Relaxed structures: HfSeS on BiTeCl

In the stack, the two sheets are strained by up to about 3% to share a cell.

The stack (Bi3Cl3Hf4S4Se4Te3), relaxed in r2SCAN+rVV10:
21
Lattice="7.368 0 0 -3.684 6.3808 0 0 0 23.6359" pbc="T T F"
Te 1.227 2.126 7.005
Te -2.455 4.255 7.005
Te 1.229 6.379 7.005
Bi 0 0.001 8.767
Bi 3.684 2.127 8.773
Bi 0.001 4.253 8.766
Cl 2.462 0.012 10.376
Cl 6.133 2.127 10.389
Cl 2.458 4.241 10.384
S 0.315 2.298 13.639
S 3.992 2.297 13.631
S 2.15 5.495 13.644
S -1.535 5.481 13.652
Hf 0.31 0.171 15.029
Hf 3.994 0.171 15.028
Hf -1.532 3.359 15.028
Hf 2.153 3.36 15.028
Se 2.152 1.235 16.637
Se 5.835 1.234 16.638
Se 0.31 4.423 16.636
Se 3.993 4.423 16.637
